Relaxed point defects in Rb2GaSb2 (Pnma)

Each is one defect in a periodic cell, named by the atoms that it adds and removes. Nearby atoms may have rearranged, and its site needn't be the most stable one. Unless it was free, the lattice is the bulk crystal's, which may come from another functional.

Ga in place of one Sb atom (Ga33Rb64Sb63, charge -2), relaxed in r2SCAN+rVV10:
160
Lattice="15.4173 -10.7085 0 -15.4173 -10.7085 0 0 -10.7085 -18.4582" pbc="T T T"
Sb 2.126 -24.114 -18.379
Sb 2.124 -13.365 -18.379
Sb -6.692 -24.094 -18.327
Sb 8.725 -24.098 -18.327
Ga -9.126 -24.093 -17.492
Ga 6.291 -24.101 -17.491
Rb 4.204 -27.189 -17.386
Rb 4.198 -21.067 -17.431
Rb -11.211 -21.002 -17.388
Sb -4.726 -18.737 -17.392
Sb 10.683 -18.737 -17.377
Rb 4.195 -16.414 -17.431
Sb -2.361 -24.098 -17.193
Sb -2.362 -13.38 -17.195
Ga -4.901 -24.091 -16.419
Rb 0.299 -21.064 -16.421
Rb 0.297 -16.416 -16.421
Ga -4.902 -13.389 -16.42
Rb 0.36 -27.244 -16.33
Rb 0.36 -10.235 -16.331
Ga 2.803 -24.119 -15.871
Rb 8.019 -21.059 -15.852
Rb 8.021 -16.422 -15.851
Ga 2.805 -13.357 -15.871
Rb -7.449 -21.012 -15.824
Rb -7.448 -16.469 -15.823
Sb 5.343 -24.088 -15.103
Sb 5.345 -13.397 -15.103
Ga -12.414 -18.743 -15.043
Rb -3.517 -21.056 -14.863
Sb 2.985 -18.741 -14.92
Rb -3.514 -16.423 -14.863
Rb -3.502 -27.158 -14.841
Ga -1.412 -24.103 -14.802
Rb 11.912 -21.027 -14.842
Ga -1.413 -13.375 -14.803
Sb 1.019 -24.059 -13.965
Sb 1.018 -13.421 -13.968
Sb -5.584 -24.085 -13.916
Sb -5.583 -13.395 -13.916
Sb -9.938 -18.742 -13.845
Sb 5.588 -18.74 -13.758
Sb -1.019 -18.742 -13.726
Sb 14.403 -18.739 -13.649
Ga -13.84 -18.742 -13.075
Ga 1.41 -18.739 -12.89
Sb -2.976 -24.09 -12.763
Rb 3.519 -21.782 -12.821
Rb -11.929 -15.738 -12.834
Rb 3.517 -15.696 -12.822
Sb -2.976 -13.39 -12.763
Rb 3.49 -11.035 -12.834
Sb -5.328 -18.738 -12.573
Sb 10.021 -18.738 -12.567
Rb 7.421 -21.775 -11.811
Rb -8.063 -21.683 -11.839
Ga -2.795 -18.744 -11.806
Ga 12.597 -18.739 -11.823
Rb -8.065 -15.798 -11.839
Rb 7.421 -15.705 -11.811
Rb -0.207 -26.566 -11.341
Rb -0.308 -21.792 -11.252
Ga -10.527 -18.744 -11.304
Ga 4.893 -18.739 -11.254
Rb -0.309 -15.686 -11.252
Rb -0.205 -10.914 -11.34
Sb 2.352 -18.739 -10.497
Sb 2.352 -8.032 -10.512
Sb 4.725 -24.09 -10.313
Rb -4.227 -21.776 -10.266
Rb -4.226 -15.703 -10.27
Rb 11.251 -15.715 -10.26
Sb 4.727 -13.393 -10.312
Rb -4.168 -11.057 -10.259
Ga -6.29 -18.74 -10.172
Ga 9.096 -18.737 -10.177
Sb -8.709 -18.74 -9.353
Sb -2.089 -18.742 -9.309
Sb 6.661 -18.739 -9.338
Sb -2.164 -8.032 -9.276
Sb 2.122 -24.09 -9.149
Sb -6.692 -13.38 -9.113
Sb 2.125 -13.389 -9.149
Sb 8.724 -13.396 -9.113
Rb -11.234 -16.454 -8.256
Ga -9.128 -13.39 -8.274
Ga 6.289 -13.381 -8.272
Rb 4.184 -10.316 -8.256
Rb 4.188 -21.062 -8.205
Rb 4.187 -16.416 -8.203
Sb -4.694 -18.742 -8.149
Sb -4.775 -8.033 -8.126
Sb -2.372 -24.08 -7.966
Sb -2.372 -13.403 -7.967
Rb 0.315 -10.321 -7.277
Rb 0.315 -5.743 -7.277
Rb 0.292 -21.058 -7.209
Rb 0.292 -16.423 -7.209
Ga -4.911 -13.395 -7.201
Ga 10.506 -13.382 -7.201
Rb -7.417 -16.433 -6.664
Rb 8 -10.338 -6.665
Rb 8.003 -16.42 -6.638
Ga -12.612 -13.392 -6.648
Ga 2.805 -13.375 -6.648
Rb -7.414 -10.353 -6.638
Sb -10.072 -13.395 -5.879
Sb 5.345 -13.38 -5.877
Sb 2.973 -18.741 -5.712
Rb -3.486 -10.344 -5.666
Sb 2.994 -8.034 -5.682
Rb -3.484 -5.72 -5.668
Rb -3.517 -21.055 -5.635
Rb -3.515 -16.425 -5.635
Ga -1.418 -13.395 -5.58
Ga 14 -13.38 -5.579
Sb -14.402 -13.387 -4.74
Sb -5.586 -13.386 -4.692
Sb 1.015 -13.382 -4.74
Sb 9.832 -13.389 -4.692
Sb -1.024 -18.74 -4.494
Sb 5.574 -18.74 -4.549
Sb -0.999 -8.034 -4.485
Sb 5.587 -8.032 -4.508
Ga 1.418 -18.739 -3.665
Rb 3.5 -15.701 -3.589
Rb -11.917 -11.071 -3.59
Rb 3.513 -11.082 -3.587
Ga 1.434 -8.037 -3.644
Rb 3.51 -4.984 -3.588
Sb -2.98 -13.388 -3.539
Sb 12.438 -13.383 -3.538
Sb -5.351 -18.734 -3.355
Sb -5.322 -8.022 -3.366
Ga -2.81 -18.734 -2.583
Rb -8.009 -15.699 -2.591
Rb 7.406 -15.705 -2.582
Rb -8.009 -11.067 -2.581
Rb 7.41 -11.072 -2.59
Ga -2.79 -8.026 -2.584
Rb -0.294 -21.767 -1.98
Ga 4.902 -18.739 -2.038
Rb -0.292 -15.714 -1.979
Rb -0.295 -11.075 -2.02
Ga 4.9 -8.035 -2.007
Rb -0.293 -4.989 -2.021
Sb 2.361 -18.739 -1.274
Sb 2.359 -8.033 -1.243
Sb -10.688 -13.369 -1.075
Sb 4.73 -13.403 -1.075
Rb -4.199 -15.694 -1.016
Rb -4.202 -11.073 -1.017
Rb 11.218 -11.073 -1.015
Ga -6.283 -8.029 -0.981
Ga 9.123 -8.03 -0.96
Rb -4.2 -4.987 -1.017
Sb -2.134 -18.737 -0.08
Sb -8.711 -8.03 -0.148
Sb -2.115 -8.03 -0.078
Sb 6.693 -8.031 -0.108
